Relaxed structures: Fm-3m SrO(100) on Fm-3m LaN(100)

5 cells of SrO(100) on 5 of LaN(100), with [03-1] along [01-3]; the film is strained by +2.7% and +2.7% in the plane and −1.2% along its normal. The learned potential PET-MAD placed the film on the substrate, for up to three pairs of terminations. DFT then relaxed up to 6 Å on each side of the interface, with the rest of the substrate held and the rest of the film rigid, and the same atoms of each slab alone.

The interface (45 La, 45 N, 35 O and 35 Sr atoms), relaxed in r2SCAN+rVV10:
160
Lattice="3.7406 7.4812 0 -7.4812 3.7406 0 0 0 53.76" pbc="T T F"
La -7.479 3.743 7.434
La -3.738 3.743 7.434
La 0.002 3.743 7.434
La -3.738 7.483 7.434
La 0.002 7.484 7.434
N -1.877 1.858 7.527
N -5.617 5.598 7.527
N -1.877 5.598 7.527
N 1.864 5.598 7.527
N -1.877 9.339 7.527
N -0.004 0.003 9.879
N -3.744 3.743 9.879
N -0.004 3.743 9.879
N -3.744 7.484 9.879
N -0.004 7.484 9.879
La -1.868 1.871 9.96
La -5.608 5.611 9.96
La -1.868 5.611 9.96
La 1.873 5.611 9.96
La -1.868 9.352 9.96
La 0 0 12.555
N -1.87 1.87 12.555
La -3.741 3.741 12.555
La 0 3.741 12.555
N -5.611 5.611 12.555
N -1.87 5.611 12.555
N 1.87 5.611 12.555
La -3.741 7.481 12.555
La 0 7.481 12.555
N -1.87 9.351 12.555
N 0 0 15.2
La -1.87 1.87 15.2
N -3.741 3.741 15.2
N 0 3.741 15.2
La -5.611 5.611 15.2
La -1.87 5.611 15.2
La 1.87 5.611 15.2
N -3.741 7.481 15.2
N 0 7.481 15.2
La -1.87 9.351 15.2
La 0 0 17.845
N -1.87 1.87 17.845
La -3.741 3.741 17.845
La 0 3.741 17.845
N -5.611 5.611 17.845
N -1.87 5.611 17.845
N 1.87 5.611 17.845
La -3.741 7.481 17.845
La 0 7.481 17.845
N -1.87 9.351 17.845
N 0 0 20.49
La -1.87 1.87 20.49
N -3.741 3.741 20.49
N 0 3.741 20.49
La -5.611 5.611 20.49
La -1.87 5.611 20.49
La 1.87 5.611 20.49
N -3.741 7.481 20.49
N 0 7.481 20.49
La -1.87 9.351 20.49
La 0 0 23.135
N -1.87 1.87 23.135
La -3.741 3.741 23.135
La 0 3.741 23.135
N -5.611 5.611 23.135
N -1.87 5.611 23.135
N 1.87 5.611 23.135
La -3.741 7.481 23.135
La 0 7.481 23.135
N -1.87 9.351 23.135
N 0.001 7.483 25.731
La -1.907 1.85 25.803
La -5.608 5.613 25.759
La -1.831 5.631 25.806
La 1.851 5.647 25.804
La -1.85 9.312 25.805
N -7.416 3.718 25.884
N -0.025 3.677 25.881
N -3.712 3.807 25.884
N -3.805 7.512 25.88
N -2.08 2.008 28.238
N -1.65 5.472 28.238
N 2.012 5.828 28.238
N -2.005 9.138 28.238
La -0.101 3.565 28.334
La -3.64 3.913 28.332
N -5.603 5.613 28.253
La -3.915 7.586 28.338
La -3.566 11.125 28.328
La 0.004 7.48 28.484
O 0.017 7.483 31.149
Sr -5.593 5.612 31.19
Sr -3.132 2.537 31.279
O -0.639 2.466 31.309
Sr -0.57 4.95 31.28
O -3.064 5.019 31.315
Sr 2.554 6.896 31.281
O -4.996 8.142 31.309
Sr -2.515 8.075 31.279
O -2.443 10.567 31.315
O -3.326 2.572 33.744
O -0.374 4.914 33.743
O 2.589 7.09 33.743
O -2.55 7.879 33.744
Sr -0.684 2.243 33.756
Sr -5.96 3.04 33.757
Sr -3.017 5.245 33.757
O -5.592 5.615 33.799
Sr 0.02 7.484 33.801
Sr -5.221 8.188 33.755
O -0.728 2.248 36.301
Sr -3.347 2.622 36.301
O -5.965 2.996 36.301
Sr -0.354 4.866 36.301
O -2.973 5.24 36.301
Sr -5.591 5.614 36.301
Sr 2.638 7.11 36.301
O 0.02 7.484 36.301
Sr -2.598 7.858 36.301
O -5.217 8.232 36.301
Sr -0.728 2.248 38.846
O -3.347 2.622 38.846
Sr -5.965 2.996 38.846
O -0.354 4.866 38.846
Sr -2.973 5.24 38.846
O -5.591 5.614 38.846
O 2.638 7.11 38.846
Sr 0.02 7.484 38.846
O -2.598 7.858 38.846
Sr -5.217 8.232 38.846
O -0.728 2.248 41.39
Sr -3.347 2.622 41.39
O -5.965 2.996 41.39
Sr -0.354 4.866 41.39
O -2.973 5.24 41.39
Sr -5.591 5.614 41.39
Sr 2.638 7.11 41.39
O 0.02 7.484 41.39
Sr -2.598 7.858 41.39
O -5.217 8.232 41.39
Sr -0.726 2.249 43.937
O -3.351 2.618 43.941
Sr -5.963 2.997 43.937
O -0.359 4.862 43.941
Sr -2.971 5.241 43.937
O -5.596 5.611 43.941
O 2.634 7.107 43.941
Sr 0.022 7.486 43.937
O -2.603 7.855 43.941
Sr -5.215 8.234 43.937
O -0.73 2.237 46.387
Sr -3.349 2.619 46.443
O -5.967 2.985 46.387
Sr -0.356 4.864 46.443
O -2.975 5.23 46.387
Sr -5.593 5.612 46.443
Sr 2.636 7.108 46.443
O 0.018 7.474 46.387
Sr -2.6 7.856 46.443
O -5.219 8.222 46.387

The strained slab of Fm-3m SrO(100) alone (35 O and 35 Sr atoms), relaxed in r2SCAN+rVV10:
70
Lattice="3.7406 7.4812 0 -7.4812 3.7406 0 0 0 28.8" pbc="T T F"
Sr -3.34 2.625 6.813
Sr -0.347 4.869 6.813
Sr -5.584 5.617 6.813
Sr 2.645 7.113 6.813
Sr -2.591 7.861 6.813
O -0.721 2.247 6.864
O -5.958 2.995 6.864
O -2.965 5.239 6.864
O 0.027 7.483 6.864
O -5.209 8.232 6.864
Sr -0.721 2.251 9.318
O -3.339 2.624 9.293
Sr -5.958 2.999 9.318
O -0.347 4.868 9.293
Sr -2.965 5.243 9.318
O -5.584 5.617 9.293
O 2.646 7.113 9.293
Sr 0.027 7.488 9.318
O -2.591 7.861 9.293
Sr -5.21 8.236 9.318
O -0.72 2.251 11.856
Sr -3.338 2.626 11.856
O -5.957 3 11.856
Sr -0.346 4.87 11.856
O -2.964 5.244 11.856
Sr -5.583 5.618 11.856
Sr 2.647 7.114 11.856
O 0.028 7.488 11.856
Sr -2.59 7.862 11.856
O -5.209 8.236 11.856
Sr -0.72 2.251 14.4
O -3.338 2.626 14.4
Sr -5.957 3 14.4
O -0.346 4.87 14.4
Sr -2.964 5.244 14.4
O -5.583 5.618 14.4
O 2.647 7.114 14.4
Sr 0.028 7.488 14.4
O -2.59 7.862 14.4
Sr -5.209 8.236 14.4
O -0.72 2.251 16.945
Sr -3.338 2.626 16.945
O -5.957 3 16.945
Sr -0.346 4.87 16.945
O -2.964 5.244 16.945
Sr -5.583 5.618 16.945
Sr 2.647 7.114 16.945
O 0.028 7.488 16.945
Sr -2.59 7.862 16.945
O -5.209 8.236 16.945
Sr -0.718 2.253 19.491
O -3.343 2.622 19.496
Sr -5.955 3.001 19.491
O -0.351 4.866 19.496
Sr -2.962 5.245 19.491
O -5.588 5.614 19.496
O 2.642 7.111 19.496
Sr 0.03 7.49 19.491
O -2.595 7.859 19.496
Sr -5.207 8.238 19.491
O -0.722 2.241 21.942
O -5.959 2.989 21.942
O -2.966 5.234 21.942
O 0.026 7.478 21.942
O -5.211 8.226 21.942
Sr -3.34 2.623 21.997
Sr -0.348 4.867 21.997
Sr -5.585 5.616 21.997
Sr 2.645 7.112 21.997
Sr -2.592 7.86 21.997
